Relaxed structures from a DFT study of these cases:
- an S vacancy with added 2 F near the interface of amorphous SiO2 on monolayer MoS2
- an S vacancy near the interface of amorphous SiO2 on monolayer MoS2

They can include metastable forms and reference structures, such as a clean host or a free molecule. Learned potentials proposed many of the starting structures, and made any amorphous part.

A periodic cell (F2H8Mo16O86S31Si41, charge -3, net moment 1 μB), relaxed in r2SCAN+rVV10:
184
Lattice="12.6898 0 0 0 10.9897 0 0 0 22.2049" pbc="T T T"
S 10.077 2.534 1.298
S 11.681 5.285 1.332
S 2.219 10.72 1.35
S 11.717 10.7 1.321
S 0.627 2.511 1.355
S 3.785 2.502 1.364
S 6.942 2.518 1.354
S 2.198 5.223 1.37
S 5.38 5.259 1.358
S 8.519 5.254 1.401
S 0.597 7.971 1.419
S 3.789 7.975 1.374
S 6.961 7.992 1.383
S 10.121 7.999 1.414
S 5.369 10.729 1.374
S 8.547 10.743 1.365
Mo 11.65 1.582 2.787
Mo 2.234 1.504 2.889
Mo 5.376 1.592 2.912
Mo 8.533 1.601 2.894
Mo 3.832 4.343 2.929
Mo 6.943 4.341 2.938
Mo 10.128 4.345 2.923
Mo 0.507 4.386 2.886
Mo 2.206 7.06 2.93
Mo 5.377 7.071 2.938
Mo 0.629 9.837 2.928
Mo 3.763 9.805 2.927
Mo 6.97 9.827 2.925
Mo 10.134 9.841 2.926
Mo 8.532 7.083 2.955
Mo 11.685 7.051 2.953
F 0.974 2.66 4.131
S 3.779 2.486 4.449
S 10.162 2.491 4.43
S 2.165 5.204 4.442
S 5.367 10.748 4.449
S 11.743 10.827 4.444
S 6.963 2.498 4.476
S 8.542 5.239 4.498
S 11.691 5.216 4.527
S 5.378 5.254 4.507
S 0.611 7.989 4.483
S 3.778 7.978 4.491
S 6.952 8.007 4.501
S 10.125 8.012 4.503
S 2.188 10.744 4.506
S 8.553 10.771 4.47
F 12.41 2.532 6.228
H 5.223 9.968 6.484
H 11.684 6.28 6.768
H 11.629 0.571 7.03
O 5.281 9.584 7.373
O 11.525 6.535 7.691
H 10.784 8.199 7.656
O 10.293 9.041 7.699
O 11.691 0.978 7.901
Si 12.334 2.511 7.866
O 11.411 3.9 7.879
O 1.325 2.773 7.973
O 7.864 9.985 8.061
Si 6.307 10.194 8.443
Si 11.383 5.249 8.701
Si 9.086 9.16 8.74
O 5.983 0.766 8.755
O 3.783 2.267 8.959
Si 2.2 2.446 9.266
O 8.591 7.697 9.25
O 9.938 5.42 9.445
O 6.189 3.23 9.547
Si 5.236 1.929 9.568
O 7.209 5.551 9.612
O 12.206 2.46 9.698
O 12.605 5.329 9.781
O 6.099 9.352 9.807
O 1.68 1.03 9.929
Si 8.637 6.249 9.914
O 9.49 9.937 10.102
O 2.009 3.636 10.395
Si 6.158 4.604 10.377
O 4.654 5.177 10.371
Si 0.148 1.242 10.488
O 2.26 6.208 10.517
O 11.941 10.877 10.545
Si 1.187 4.991 10.693
O 4.362 7.697 10.836
Si 10.415 10.825 11.037
Si 3.741 6.26 11.13
Si 5.193 9.026 11.07
O 9.776 1.341 11.151
O 5.117 1.602 11.161
O 4.123 10.204 11.364
O 8.692 6.216 11.547
O 6.494 4.457 11.972
O 0.425 1.604 12.082
O 11.171 6.148 12.058
Si 4.417 0.58 12.183
O 9.791 3.788 12.22
O 0.788 5.094 12.298
O 6.194 8.875 12.349
Si 9.284 2.256 12.384
Si 9.775 5.411 12.416
O 7.656 2.233 12.455
O 1.437 10.181 12.582
O 10.391 10.197 12.557
O 3.058 1.24 12.734
O 3.708 6.015 12.752
O 0.506 7.72 12.812
Si 1.516 0.787 12.921
Si 12.529 6.248 12.921
Si 6.726 3.368 13.129
O 5.431 0.155 13.39
Si 1.36 8.881 13.524
Si 6.487 9.922 13.548
O 7.985 10.487 13.549
O 9.762 1.46 13.743
O 5.331 2.851 13.792
O 2.868 8.311 13.791
Si 9.548 10.826 13.788
O 9.53 5.671 13.988
Si 3.43 6.823 14.121
O 7.559 3.953 14.405
O 1.164 0.987 14.486
O 12.087 6.09 14.483
O 4.834 6.917 14.95
O 6.299 9.142 14.942
O 0.712 9.395 14.941
O 2.295 6.125 15.07
Si 10.589 6.13 15.108
O 10.042 10.194 15.179
Si 4.74 2.925 15.303
O 3.522 3.955 15.341
O 10.023 7.573 15.572
Si 0.942 10.855 15.621
O 4.209 1.486 15.804
Si 5.541 8.055 15.853
Si 7.458 3.727 16.005
Si 2.519 4.926 16.141
O 5.89 3.466 16.316
O 10.617 5.072 16.328
Si 9.934 9.021 16.278
O 12.414 0.387 16.508
O 8.3 2.418 16.491
O 2.274 10.799 16.537
O 1.211 4.059 16.595
O 4.397 8.837 16.687
O 8.058 4.985 16.838
O 6.631 7.488 16.93
Si 3.328 0.926 17.039
O 8.542 9.254 17.1
O 11.216 9.069 17.242
Si 9.542 5.005 17.538
O 3.166 5.511 17.515
O 10.282 1.191 17.707
O 2.55 2.127 17.776
Si 11.854 0.939 17.911
Si 9.054 2.202 17.926
Si 1.296 3.145 17.962
Si 7.376 8.511 17.978
O 4.309 0.163 18.065
Si 4.548 9.551 18.139
O 12.64 2.313 18.27
O 9.673 3.637 18.384
O 9.854 6.293 18.42
O 6.136 9.421 18.55
O 0.678 8.559 18.665
Si 11.872 9.182 18.715
H 7.419 0.986 18.93
O 12.024 10.776 19.043
O 8.042 1.702 19.072
Si 2.786 5.331 19.105
O 3.407 8.89 19.054
O 1.651 4.153 19.172
O 8.133 7.949 19.281
Si 9.602 7.322 19.644
Si 1.998 8.288 19.612
O 2.138 6.68 19.688
O 10.812 8.427 19.688
O 4.152 4.933 19.855
H 4.204 4.951 20.818
O 9.555 6.476 20.985
O 1.769 9.006 21.015
H 1.268 8.592 21.743
H 9.752 6.913 21.832

A periodic cell (F2H8Mo16O86S31Si41, charge -3, net moment 1 μB), relaxed in r2SCAN+rVV10:
184
Lattice="12.6898 0 0 0 10.9897 0 0 0 22.2049" pbc="T T T"
S 5.081 8.455 1.446
S 0.284 0.175 1.494
S 9.806 0.247 1.469
S 3.439 0.256 1.523
S 6.648 0.26 1.471
S 5.11 2.988 1.474
S 8.247 2.979 1.51
S 11.424 2.968 1.507
S 6.641 5.695 1.502
S 9.872 5.687 1.547
S 1.901 8.432 1.526
S 11.389 8.43 1.468
S 8.249 8.469 1.469
S 3.39 5.653 1.647
S 1.899 2.985 1.682
S 0.416 5.658 1.67
Mo 9.815 7.548 3.048
Mo 6.673 7.551 3.023
Mo 5.085 10.287 3.003
Mo 8.227 10.311 3.018
Mo 11.353 10.255 3.023
Mo 0.22 1.963 3.069
Mo 3.631 2.123 3.083
Mo 6.655 2.092 3.072
Mo 9.834 2.072 3.065
Mo 5.104 4.772 3.101
Mo 8.24 4.804 3.064
Mo 11.419 4.778 3.127
Mo 0.274 7.604 3.082
Mo 3.524 7.602 3.062
Mo 1.855 10.235 3.059
Mo 1.902 4.708 3.369
F 1.863 2.094 4.316
S 0.221 0.119 4.594
S 3.528 0.193 4.558
S 6.645 0.221 4.581
S 9.789 0.215 4.583
S 8.25 2.98 4.629
S 6.678 5.741 4.621
S 9.803 5.726 4.631
S 1.906 8.452 4.629
S 5.12 8.493 4.576
S 8.231 8.482 4.582
S 11.356 8.471 4.621
S 5.098 3.003 4.722
S 11.435 2.952 4.656
S 0.207 5.843 4.705
S 3.592 5.83 4.667
F 1.891 4.055 5.312
H 11.691 0.842 6.482
H 4.849 9.044 6.619
H 11.746 6.399 6.816
O 11.348 1.151 7.335
H 10.34 8.118 7.55
O 4.713 9.268 7.56
O 11.098 3.858 7.707
O 11.252 6.522 7.651
O 9.816 8.931 7.658
O 0.815 2.697 7.918
Si 11.88 2.485 8.032
O 7.346 9.79 7.99
Si 5.811 9.997 8.455
Si 11.02 5.213 8.576
O 5.46 0.581 8.654
Si 8.58 8.985 8.661
O 3.3 2.116 8.864
Si 1.741 2.302 9.181
O 8.092 7.513 9.15
O 9.544 5.316 9.251
Si 4.748 1.74 9.487
O 5.729 3.015 9.513
O 6.807 5.298 9.515
O 11.597 2.222 9.648
O 12.179 5.134 9.723
O 1.139 0.886 9.783
Si 8.207 6.058 9.786
O 5.74 9.343 9.946
O 8.966 9.751 10.044
O 1.51 3.442 10.343
Si 5.737 4.403 10.316
O 4.237 4.993 10.316
Si 12.34 1.028 10.438
O 1.854 6.031 10.435
O 11.411 10.694 10.439
Si 0.767 4.845 10.649
O 3.98 7.523 10.702
Si 3.339 6.105 11.049
Si 9.887 10.626 10.988
O 9.284 1.155 11.099
O 4.565 1.401 11.071
Si 4.741 8.864 11.086
O 8.284 6.015 11.416
O 3.606 9.988 11.374
O 6.078 4.285 11.917
O 12.627 1.42 11.999
O 10.733 5.905 11.977
Si 3.91 0.396 12.136
O 9.309 3.588 12.168
O 0.371 4.947 12.247
Si 8.785 2.06 12.34
Si 9.318 5.214 12.344
O 7.159 2.038 12.406
O 5.64 8.655 12.43
O 0.918 10.008 12.519
O 9.878 10.008 12.505
O 2.548 1.058 12.694
O 3.279 5.888 12.672
O 0.004 7.554 12.734
Si 1.009 0.605 12.884
Si 12.065 6.069 12.868
Si 6.264 3.199 13.091
O 4.957 0.023 13.327
Si 0.857 8.705 13.466
Si 5.956 9.757 13.578
O 7.479 10.263 13.556
O 9.261 1.26 13.692
O 4.854 2.713 13.736
O 2.365 8.141 13.724
Si 9.042 10.626 13.759
O 9.055 5.524 13.901
Si 2.954 6.661 14.054
O 0.597 0.813 14.425
O 7.116 3.751 14.368
O 11.602 5.929 14.419
O 4.34 6.767 14.901
O 0.206 9.215 14.878
O 1.811 5.932 14.971
Si 10.099 5.979 15.044
O 5.683 9.067 15.001
O 9.569 10.019 15.144
Si 4.27 2.765 15.255
O 3.029 3.767 15.281
O 9.532 7.418 15.508
Si 0.445 10.669 15.572
O 3.777 1.314 15.755
Si 4.996 7.888 15.866
Si 6.987 3.562 15.977
Si 2.028 4.75 16.07
O 5.41 3.34 16.257
O 10.131 4.922 16.26
Si 9.412 8.85 16.252
O 1.826 10.625 16.399
O 11.949 0.169 16.508
O 7.805 2.252 16.494
O 0.723 3.878 16.529
O 3.819 8.561 16.746
O 7.59 4.826 16.796
O 6.127 7.31 16.885
Si 2.867 0.736 16.965
O 7.998 9.086 17.023
O 10.656 8.898 17.253
O 2.67 5.354 17.434
Si 9.077 4.862 17.493
O 9.815 1.038 17.674
O 2.069 1.936 17.683
Si 11.378 0.748 17.9
Si 8.593 2.052 17.909
Si 0.826 2.96 17.898
Si 6.86 8.342 17.944
O 3.797 10.941 18.011
O 12.179 2.121 18.233
Si 4.013 9.342 18.165
O 9.234 3.493 18.332
O 9.391 6.147 18.375
O 5.598 9.189 18.547
O 0.168 8.395 18.552
Si 11.356 8.992 18.711
O 7.526 1.499 18.976
Si 2.299 5.177 19.03
O 11.504 10.591 19.039
O 1.192 3.971 19.098
O 2.87 8.754 19.133
O 7.653 7.785 19.222
O 1.624 6.513 19.607
Si 9.095 7.139 19.636
Si 1.425 8.117 19.576
O 10.337 8.207 19.706
O 3.67 4.808 19.782
H 7.695 1.504 19.921
H 3.709 4.817 20.746
O 0.892 8.765 20.927
O 8.865 6.301 20.954
H 9.411 6.214 21.758
H 1.336 8.675 21.799

A periodic cell (F2H8Mo16O86S31Si41, charge -3, net moment 1 μB), relaxed in r2SCAN+rVV10:
184
Lattice="12.6898 0 0 0 10.9897 0 0 0 22.2049" pbc="T T T"
S 11.264 2.727 1.344
S 1.803 2.71 1.394
S 4.971 2.687 1.403
S 8.132 2.708 1.406
S 3.376 5.406 1.406
S 6.566 5.44 1.405
S 9.724 5.442 1.45
S 0.182 5.481 1.37
S 1.795 8.164 1.447
S 4.972 8.176 1.406
S 8.14 8.19 1.437
S 11.301 8.185 1.42
S 0.198 10.899 1.355
S 3.399 10.912 1.373
S 6.555 10.929 1.41
S 9.726 10.943 1.407
Mo 0.153 1.781 2.825
Mo 3.398 1.712 2.921
Mo 9.724 1.795 2.946
Mo 1.685 4.566 2.929
Mo 1.806 10.028 2.948
Mo 6.56 1.775 2.957
Mo 5.006 4.523 2.968
Mo 8.133 4.532 2.983
Mo 11.323 4.545 2.963
Mo 0.184 7.254 2.981
Mo 3.392 7.256 2.959
Mo 6.552 7.258 2.973
Mo 9.727 7.278 2.992
Mo 4.956 10.008 2.963
Mo 8.145 10.032 2.968
Mo 11.311 10.026 2.955
F 2.113 2.816 4.276
S 0.235 0.024 4.477
S 4.95 2.668 4.489
S 8.148 2.689 4.524
S 11.375 2.704 4.469
S 3.346 5.396 4.476
S 6.556 5.443 4.545
S 9.731 5.437 4.538
S 1.8 8.189 4.51
S 4.962 8.177 4.524
S 8.129 8.198 4.531
S 11.317 8.208 4.538
S 3.357 10.941 4.507
S 6.55 10.936 4.513
S 9.734 10.958 4.51
S 0.183 5.421 4.576
H 11.722 0.969 6.543
H 11.702 6.537 6.863
O 4.679 10.263 7.102
H 3.888 10.825 7.141
O 11.274 1.319 7.321
H 10.186 8.213 7.508
O 9.598 8.988 7.491
F 2.362 1.043 7.628
O 11.046 3.98 7.723
O 11.191 6.644 7.678
O 0.77 2.841 7.845
O 7.156 9.829 7.956
Si 11.871 2.622 8.063
Si 5.646 10.226 8.375
Si 11.022 5.323 8.623
Si 8.461 9.128 8.609
Si 1.881 2.094 8.849
O 5.598 0.657 9.154
O 3.478 2.389 9.177
O 9.563 5.482 9.325
O 8.098 7.694 9.274
O 5.178 9.062 9.418
O 6.858 5.473 9.643
O 1.125 0.867 9.703
O 11.599 2.333 9.665
O 12.212 5.229 9.712
Si 4.86 1.929 9.807
O 5.906 3.155 9.763
Si 8.252 6.237 9.894
O 8.919 10.036 9.868
O 1.456 3.35 10.183
Si 12.393 1.131 10.402
O 4.354 5.197 10.448
O 11.399 10.829 10.374
Si 5.832 4.577 10.498
O 1.888 5.975 10.457
Si 0.812 4.74 10.58
Si 4.651 8.991 10.918
Si 9.871 10.799 10.882
O 9.266 1.316 11.076
O 3.795 7.663 11.12
Si 3.297 6.145 11.195
O 3.684 10.242 11.273
O 4.677 1.658 11.406
O 8.35 6.189 11.522
O 12.68 1.425 11.986
O 10.798 6.009 12.019
O 5.921 9.044 11.952
O 6.149 4.469 12.107
O 9.36 3.714 12.183
O 0.384 4.871 12.2
Si 3.962 0.508 12.259
Si 8.846 2.188 12.364
Si 9.385 5.332 12.398
O 9.843 10.091 12.363
O 7.23 2.183 12.543
O 0.985 10 12.571
O 2.571 1.083 12.827
O 3.169 5.802 12.795
O 0.139 7.509 12.819
Si 1.029 0.613 12.898
Si 12.167 6.027 12.869
Si 6.33 3.332 13.234
Si 6.089 9.803 13.377
O 4.944 10.955 13.446
Si 0.937 8.707 13.535
O 7.547 10.436 13.58
O 9.4 1.343 13.662
Si 9.135 10.715 13.683
O 2.442 8.152 13.841
O 4.941 2.806 13.901
O 9.134 5.576 13.97
Si 2.938 6.635 14.155
O 0.556 0.832 14.425
O 11.703 5.839 14.43
O 7.172 3.888 14.518
O 5.906 8.732 14.561
O 0.269 9.238 14.94
O 4.342 6.667 14.979
O 9.738 10.036 15.012
O 1.793 5.982 15.125
Si 10.224 5.975 15.087
Si 4.342 2.873 15.405
O 3.083 3.851 15.432
O 9.728 7.443 15.552
Si 0.491 10.715 15.593
Si 5.143 7.879 15.681
O 3.853 1.42 15.897
Si 7.049 3.653 16.112
Si 2.052 4.806 16.21
Si 9.544 8.923 16.166
O 10.217 4.946 16.334
O 5.473 3.448 16.422
O 1.889 10.71 16.403
O 4.094 8.838 16.461
O 12.033 0.236 16.567
O 7.849 2.305 16.568
O 0.759 3.917 16.659
O 6.232 7.358 16.777
O 8.075 9.185 16.838
Si 2.899 0.803 17.044
O 7.691 4.879 16.964
O 10.709 9.021 17.258
Si 9.204 4.856 17.595
O 2.687 5.409 17.582
O 9.86 1.021 17.69
O 2.086 1.96 17.817
Si 6.983 8.413 17.782
Si 11.431 0.796 17.947
Si 8.661 2.055 17.963
Si 0.851 3 18.021
Si 4.152 9.386 17.99
O 3.825 10.969 18.076
O 12.187 2.18 18.325
O 9.345 3.464 18.398
O 5.738 9.275 18.418
O 0.265 8.459 18.511
O 9.575 6.075 18.551
Si 11.456 9.064 18.691
O 3.025 8.576 18.813
H 7.011 0.902 19.014
O 7.82 7.879 19.037
O 7.689 1.567 19.15
O 11.602 10.642 19.084
O 1.21 4.009 19.231
Si 2.303 5.229 19.17
Si 1.573 8.178 19.468
Si 9.2 7.23 19.615
O 1.617 6.58 19.724
O 10.46 8.268 19.693
O 3.657 4.879 19.962
O 1.286 9.059 20.768
H 3.672 4.94 20.927
O 8.905 6.549 21.019
H 1.572 8.785 21.661
H 8.669 7.083 21.794

A periodic cell (F2H8Mo16O86S31Si41, charge -2), relaxed in r2SCAN+rVV10:
184
Lattice="12.6898 0 0 0 10.9897 0 0 0 22.2049" pbc="T T T"
S 0.388 0.026 1.386
S 1.999 2.858 1.45
S 11.46 2.865 1.376
S 3.589 0.147 1.49
S 6.744 0.105 1.484
S 9.918 0.08 1.453
S 5.154 2.84 1.483
S 8.326 2.854 1.457
S 0.467 5.577 1.499
S 3.568 5.589 1.496
S 6.756 5.596 1.478
S 9.945 5.583 1.492
S 2.014 8.324 1.521
S 8.348 8.335 1.493
S 11.528 8.294 1.483
S 5.169 8.365 1.494
Mo 0.362 1.895 2.821
Mo 6.767 1.938 3.033
Mo 9.927 1.932 2.985
Mo 3.555 1.991 3.046
Mo 5.178 4.681 3.036
Mo 8.348 4.673 3.032
Mo 11.533 4.654 3.007
Mo 6.755 7.427 3.037
Mo 9.94 7.41 3.047
Mo 1.979 10.193 3.01
Mo 8.339 10.176 3.027
Mo 11.516 10.151 3
Mo 2.033 4.629 3.064
Mo 0.429 7.401 3.059
Mo 3.604 7.434 3.056
Mo 5.163 10.203 3.054
S 0.421 0.19 4.524
S 11.606 2.815 4.496
F 2.405 3.077 4.49
S 6.762 0.113 4.599
S 9.937 0.104 4.552
S 3.527 0.158 4.57
S 8.374 2.841 4.584
S 5.18 2.851 4.587
S 0.424 5.53 4.61
S 3.6 5.595 4.599
S 6.765 5.593 4.595
S 9.951 5.566 4.585
S 8.343 8.34 4.588
S 11.53 8.341 4.598
S 2.006 8.368 4.596
S 5.184 8.363 4.603
H 11.853 0.829 6.676
H 11.869 6.644 7.11
O 11.222 1.351 7.183
O 4.58 10.207 7.159
H 3.796 10.777 7.244
O 9.561 8.988 7.52
F 2.269 0.97 7.592
H 10.147 8.214 7.567
O 10.993 3.961 7.688
O 11.148 6.636 7.749
O 0.718 2.801 7.821
O 7.09 9.778 7.929
Si 11.816 2.6 8.027
Si 5.595 10.181 8.406
Si 10.959 5.273 8.638
Si 8.393 9.098 8.618
Si 1.806 2.029 8.836
O 3.408 2.311 9.128
O 5.556 0.626 9.155
O 9.488 5.42 9.299
O 8.059 7.645 9.25
O 5.177 9.025 9.47
O 11.52 2.273 9.614
O 6.798 5.438 9.615
O 1.026 0.792 9.653
O 5.817 3.133 9.722
O 12.14 5.124 9.721
Si 4.79 1.894 9.791
Si 8.192 6.191 9.885
O 8.8 10.005 9.89
O 1.388 3.255 10.181
O 11.297 10.774 10.335
Si 12.301 1.068 10.366
O 4.292 5.201 10.386
O 1.805 5.885 10.421
Si 5.756 4.554 10.462
Si 0.746 4.647 10.588
Si 4.551 8.947 10.937
Si 9.782 10.758 10.888
O 3.628 7.654 11.038
O 9.201 1.283 11.076
Si 3.212 6.113 11.143
O 3.616 10.231 11.247
O 4.584 1.65 11.388
O 8.295 6.141 11.509
O 12.591 1.367 11.944
O 10.745 5.949 12.007
O 5.76 8.923 12.039
O 6.059 4.441 12.07
Si 3.877 0.494 12.243
O 9.293 3.669 12.184
O 0.325 4.797 12.204
Si 8.764 2.149 12.362
Si 9.328 5.285 12.396
O 9.769 10.056 12.369
O 7.146 2.157 12.513
O 0.914 9.949 12.535
O 3.122 5.769 12.743
O 2.475 1.051 12.806
O 0.097 7.444 12.781
Si 0.937 0.562 12.867
Si 12.113 5.97 12.861
Si 6.25 3.31 13.201
Si 5.973 9.764 13.412
O 4.86 10.947 13.428
Si 0.88 8.653 13.498
O 7.452 10.368 13.551
O 9.291 1.296 13.666
Si 9.035 10.668 13.683
O 2.392 8.115 13.801
O 4.868 2.781 13.876
O 9.081 5.536 13.967
Si 2.883 6.593 14.105
O 0.439 0.773 14.388
O 11.645 5.812 14.424
O 7.096 3.88 14.477
O 5.777 8.778 14.665
O 4.285 6.619 14.934
O 0.208 9.172 14.905
O 9.627 9.997 15.021
O 1.727 5.929 15.055
Si 10.166 5.943 15.085
Si 4.284 2.844 15.385
O 3.002 3.789 15.41
O 9.65 7.404 15.548
Si 0.435 10.65 15.554
Si 5.033 7.819 15.71
O 3.839 1.381 15.892
Si 6.983 3.641 16.07
Si 1.966 4.763 16.153
Si 9.448 8.877 16.17
O 10.172 4.925 16.343
O 1.866 10.659 16.303
O 5.408 3.449 16.392
O 7.771 2.279 16.509
O 3.936 8.683 16.533
O 12.014 0.142 16.582
O 0.678 3.872 16.614
O 6.138 7.29 16.787
O 7.638 4.851 16.934
O 7.984 9.12 16.86
Si 2.847 0.747 16.993
O 10.614 8.976 17.263
O 2.588 5.396 17.519
O 9.804 0.986 17.598
Si 9.141 4.808 17.586
O 2.004 1.892 17.755
Si 6.885 8.345 17.792
Si 11.362 0.747 17.916
Si 8.592 1.999 17.89
Si 0.781 2.943 17.965
Si 4.045 9.315 18.023
O 3.74 10.906 18.051
O 12.117 2.133 18.292
O 9.264 3.401 18.368
O 5.637 9.204 18.431
O 0.161 8.43 18.545
O 9.493 5.999 18.588
Si 11.346 9.033 18.699
H 6.871 0.895 18.85
O 2.923 8.572 18.92
O 7.715 7.797 19.05
O 7.626 1.448 19.06
Si 2.225 5.185 19.101
O 11.481 10.614 19.087
O 1.161 3.944 19.18
Si 1.458 8.118 19.497
Si 9.107 7.174 19.621
O 1.528 6.512 19.7
O 10.351 8.231 19.702
O 3.606 4.85 19.865
H 3.631 4.879 20.826
O 1.108 8.92 20.842
O 8.826 6.523 21.053
H 1.572 8.743 21.674
H 8.659 7.107 21.806

A periodic cell (F2H8Mo16O86S31Si41, charge -2), relaxed in r2SCAN+rVV10:
184
Lattice="12.6898 0 0 0 10.9897 0 0 0 22.2049" pbc="T T T"
S 4.641 2.288 1.4
S 7.809 2.301 1.389
S 9.377 5.019 1.436
S 6.193 5.051 1.392
S 12.517 5.079 1.431
S 4.577 7.786 1.427
S 7.766 7.78 1.425
S 10.956 7.767 1.44
S 6.176 10.513 1.404
S 9.376 10.525 1.411
S 11.027 2.269 1.527
S 2.977 4.986 1.479
S 1.418 7.796 1.515
S 2.999 10.551 1.458
S 1.378 2.251 1.634
S 12.515 10.604 1.566
Mo 6.231 1.37 2.944
Mo 3.16 1.38 3.007
Mo 9.343 1.369 2.972
Mo 4.677 4.1 2.975
Mo 7.768 4.139 2.967
Mo 1.275 4.161 3.035
Mo 10.947 4.171 3.022
Mo 3.027 6.869 3.001
Mo 6.178 6.867 2.971
Mo 9.35 6.853 2.983
Mo 12.502 6.851 3.034
Mo 4.585 9.616 2.99
Mo 7.773 9.62 2.958
Mo 10.899 9.562 3.008
Mo 1.424 9.63 3.064
Mo 12.486 1.366 3.249
F 2.161 2.604 4.269
S 4.741 2.286 4.537
S 7.776 2.297 4.511
S 3.013 5.034 4.509
S 6.204 5.051 4.539
S 4.613 7.785 4.548
S 7.758 7.792 4.524
S 6.203 10.536 4.507
S 9.323 10.532 4.535
S 10.77 2.352 4.575
S 9.325 5.05 4.556
S 10.901 7.745 4.573
S 1.439 7.764 4.581
S 12.442 10.38 4.601
S 3.026 10.571 4.58
S 12.487 5.029 4.66
F 0.472 1.675 5.271
H 12.264 1.352 6.444
H 5.006 9.094 6.667
H 11.754 6.584 6.866
O 11.738 1.422 7.295
O 4.822 9.696 7.397
H 10.498 8.314 7.615
O 9.914 9.091 7.583
O 11.283 4.09 7.747
O 11.411 6.738 7.76
O 7.467 9.947 7.928
O 1.042 3.058 8.036
Si 12.111 2.742 8.096
Si 5.948 10.229 8.407
Si 8.722 9.2 8.641
O 5.645 0.808 8.69
Si 11.183 5.409 8.673
O 3.492 2.354 8.949
O 8.296 7.743 9.219
Si 1.938 2.557 9.285
O 9.702 5.507 9.33
Si 4.955 1.976 9.54
O 5.92 3.263 9.524
O 6.97 5.558 9.564
O 11.775 2.455 9.689
O 1.313 1.122 9.804
O 12.34 5.316 9.813
O 5.843 9.472 9.838
Si 8.381 6.288 9.861
O 9.113 10.058 9.96
O 4.401 5.23 10.337
Si 5.903 4.643 10.351
O 11.571 10.921 10.42
Si 12.511 1.244 10.461
O 1.698 3.648 10.488
O 2.004 6.236 10.504
Si 0.928 5.048 10.754
O 4.093 7.756 10.75
Si 10.04 10.877 10.954
O 9.449 1.407 11.097
O 4.82 1.642 11.124
Si 3.497 6.321 11.101
Si 4.896 9.09 11.059
O 3.803 10.255 11.337
O 8.456 6.241 11.487
O 6.234 4.515 11.947
O 0.098 1.616 12.027
O 10.911 6.166 12.052
Si 4.104 0.634 12.15
O 9.515 3.823 12.2
O 0.531 5.168 12.345
Si 8.98 2.299 12.363
Si 9.506 5.445 12.406
O 5.847 8.918 12.368
O 7.356 2.292 12.459
O 1.124 10.232 12.54
O 10.02 10.219 12.451
O 2.732 1.31 12.657
O 3.47 6.098 12.721
O 0.201 7.782 12.804
Si 1.208 0.831 12.893
Si 12.24 6.311 12.954
Si 6.437 3.441 13.129
O 5.104 0.226 13.366
Si 1.071 8.94 13.502
O 7.653 10.532 13.526
Si 6.147 9.984 13.554
O 9.478 1.472 13.689
O 2.586 8.381 13.735
Si 9.225 10.843 13.728
O 5.032 2.937 13.775
O 9.241 5.721 13.967
Si 3.148 6.896 14.091
O 0.85 1.051 14.445
O 7.265 4.03 14.403
O 11.774 6.17 14.504
O 0.438 9.459 14.916
O 1.983 6.202 15.008
O 4.525 6.992 14.953
O 5.934 9.245 14.96
Si 10.267 6.186 15.119
O 9.752 10.2 15.095
Si 4.431 3.025 15.286
O 3.194 4.033 15.294
O 9.673 7.612 15.586
Si 0.654 10.921 15.597
O 3.931 1.582 15.799
Si 5.206 8.136 15.874
Si 7.136 3.836 16.009
Si 2.195 5.009 16.094
O 5.558 3.616 16.296
O 10.297 5.127 16.338
Si 9.597 9.083 16.25
O 12.124 0.438 16.48
O 7.931 2.511 16.517
O 0.888 4.14 16.543
O 1.995 10.89 16.488
O 4.048 8.886 16.719
O 7.748 5.087 16.843
O 6.318 7.579 16.926
Si 3.033 1.016 17.023
O 8.2 9.359 17.043
O 10.87 9.15 17.218
O 2.834 5.604 17.468
O 9.983 1.287 17.591
Si 9.227 5.076 17.557
O 2.237 2.22 17.74
Si 11.539 1.016 17.863
Si 8.745 2.251 17.909
Si 0.974 3.231 17.915
Si 7.056 8.627 17.961
O 3.985 0.243 18.063
O 12.324 2.39 18.222
Si 4.218 9.63 18.159
O 9.319 3.7 18.396
O 9.57 6.337 18.469
O 0.373 8.694 18.563
O 5.798 9.481 18.564
Si 11.548 9.271 18.682
O 7.86 1.51 19.03
O 11.669 10.868 19.013
O 1.308 4.252 19.12
Si 2.44 5.434 19.055
O 3.077 8.998 19.104
O 7.847 8.066 19.243
H 7.173 1.964 19.521
O 1.797 6.785 19.643
Si 9.29 7.417 19.643
Si 1.631 8.393 19.571
O 10.529 8.484 19.672
O 3.79 5.03 19.838
H 3.776 5.029 20.803
O 1.172 9.071 20.944
O 9.176 6.616 21.014
H 8.761 7.014 21.794
H 1.4 8.689 21.809
